Relaxed point defects in Cu2HgSiTe3S (Cm)

Each is one defect in a periodic cell, named by the atoms that it adds and removes. Nearby atoms may have rearranged, and its site needn't be the most stable one. Unless it was free, the lattice is the bulk crystal's, which may come from another functional.

One interstitial O atom (Cu12Hg6OS6Si6Te18, charge -2), loosely relaxed in r2SCAN+rVV10:
49
Lattice="4.095 8.4656 -5.6795 4.3162 8.4656 5.6626 8.4113 -8.4656 -0.0169" pbc="T T T"
S 12.447 0.022 -4.377
S 8.249 4.204 -4.427
Si 10.702 0.001 -3.127
Si 6.563 4.215 -3.059
Hg 10.502 4.16 -2.93
Hg 6.358 8.582 -2.663
Te 6.407 11.026 -1.562
Te 6.348 -2.327 -1.457
Te 10.57 -1.918 -1.525
Te 2.194 1.921 -1.415
Te 10.597 1.854 -1.38
Te 6.415 2.27 -1.423
Te 6.248 6.121 -1.399
Te 10.527 6.526 -1.441
Te 10.559 10.345 -1.447
Te 14.748 6.081 -1.153
Cu 12.77 2.431 -0.091
Cu 8.356 10.356 -0.074
Cu 12.663 10.815 -0.066
Cu 8.443 -6.598 -0.019
Cu 4.227 -2.375 -0.011
Cu 8.442 -1.958 -0.031
Cu 8.45 1.856 0.045
Cu 4.283 2.169 0.014
Cu 8.365 6.551 -0.034
Cu 12.524 6.187 0.084
Cu 8.486 15.036 0.115
Cu 4.159 6.211 0.193
Te 8.65 -4.284 1.078
Te 8.71 4.231 1.107
Te 12.915 8.544 1.093
Te 4.627 8.629 1.097
Te 8.831 12.658 1.108
Te 4.507 -0.086 1.165
S 4.233 4.059 1.211
S 8.341 8.467 1.218
S 8.324 -0.065 1.262
S 12.49 4.246 1.257
O 10.941 -2.17 1.441
Si 10.872 -3.589 2.243
Si 6.623 -0.028 2.562
Si 10.794 4.214 2.576
Si 6.646 8.497 2.566
Hg 6.336 4.222 2.712
Hg 10.556 8.439 2.672
Hg 6.438 12.697 2.668
Hg 10.674 -0.168 2.82
Te 10.688 2.269 4.188
Te 6.467 6.56 4.235

One interstitial O atom (Cu12Hg6OS6Si6Te18), loosely relaxed in r2SCAN+rVV10:
49
Lattice="4.095 8.4656 -5.6795 4.3162 8.4656 5.6626 8.4113 -8.4656 -0.0169" pbc="T T T"
S 8.176 4.253 -4.476
S 12.496 0.162 -4.319
Si 6.46 4.256 -3.168
Si 10.726 0.038 -3.108
Hg 10.484 4.22 -3.01
Hg 6.392 8.515 -2.855
Te 6.396 2.271 -1.599
Te 6.276 -2.271 -1.49
Te 10.499 -1.921 -1.512
Te 2.058 1.886 -1.503
Te 10.478 1.927 -1.464
Te 6.273 6.123 -1.47
Te 10.437 6.557 -1.501
Te 10.502 10.391 -1.473
Te 6.301 10.893 -1.453
Te 14.584 6.562 -1.077
Cu 4.247 2.142 -0.269
Cu 4.109 -2.339 -0.085
Cu 8.363 -1.87 -0.079
Cu 4.134 6.04 -0.075
Cu 12.579 10.821 -0.052
Cu 8.408 -6.471 0.03
Cu 8.366 1.924 -0.021
Cu 12.545 2.277 -0.034
Cu 12.372 6.071 0.027
Cu 8.331 6.574 -0.044
Cu 8.364 10.403 -0.036
Cu 8.379 15.21 0.131
Te 4.487 -0.028 1.048
S 4.153 4.007 0.973
Te 12.974 8.486 1.015
Te 8.692 12.779 1.024
Te 8.754 -4.139 1.095
Te 8.648 4.265 1.078
Te 4.385 8.407 1.063
S 8.263 0.013 1.204
S 12.431 4.181 1.226
S 8.183 8.476 1.176
Si 2.548 4.162 2.392
Si 6.56 0.019 2.542
Si 6.48 8.436 2.529
Hg 10.487 8.421 2.545
Hg 6.24 4.227 2.617
Si 10.734 4.258 2.554
Hg 6.354 12.681 2.648
Hg 10.485 0.141 2.698
O 3.007 5.531 3.112
Te 6.323 6.527 4.197
Te 10.652 2.435 4.266

One interstitial O atom (Cu12Hg6OS6Si6Te18, charge -1, atomic moments summing to 0.8 μB), loosely relaxed in r2SCAN+rVV10:
49
Lattice="4.095 8.4656 -5.6795 4.3162 8.4656 5.6626 8.4113 -8.4656 -0.0169" pbc="T T T"
S 12.449 0.014 -4.403
S 8.198 4.257 -4.352
Si 10.717 0.017 -3.128
Si 6.47 4.214 -3.045
Hg 10.527 4.182 -2.925
Hg 6.301 8.613 -2.753
Te 6.409 11.03 -1.571
Te 10.539 -1.925 -1.541
Te 6.35 -2.311 -1.44
Te 2.164 1.913 -1.41
Te 10.581 1.873 -1.398
Te 6.401 2.265 -1.427
Te 6.256 6.155 -1.387
Te 10.516 6.53 -1.418
Te 10.552 10.341 -1.423
Te 14.728 6.138 -1.234
Cu 12.746 2.452 -0.113
Cu 8.347 10.343 -0.083
Cu 8.421 -6.582 -0.014
Cu 4.225 -2.374 -0.004
Cu 8.438 -1.95 -0.011
Cu 8.443 1.852 0.038
Cu 4.268 2.138 -0.012
Cu 8.364 6.541 0.007
Cu 12.617 10.872 -0.003
Cu 4.146 6.085 0.149
Cu 12.546 6.193 0.073
Cu 8.46 15.03 0.073
Te 8.678 -4.267 1.082
Te 8.745 4.221 1.104
Te 12.938 8.555 1.086
Te 4.605 8.651 1.087
Te 8.764 12.669 1.093
Te 4.509 -0.093 1.189
S 4.314 3.982 1.237
S 8.324 8.472 1.223
S 8.341 -0.056 1.276
S 12.502 4.259 1.255
O 11.098 -2.272 1.41
Si 2.521 4.785 2.27
Si 6.637 -0.03 2.586
Si 10.814 4.229 2.595
Si 6.635 8.498 2.573
Hg 10.565 8.429 2.655
Hg 6.404 12.663 2.67
Hg 10.71 -0.111 2.787
Hg 6.443 4.214 2.754
Te 10.658 2.304 4.227
Te 6.465 6.564 4.234
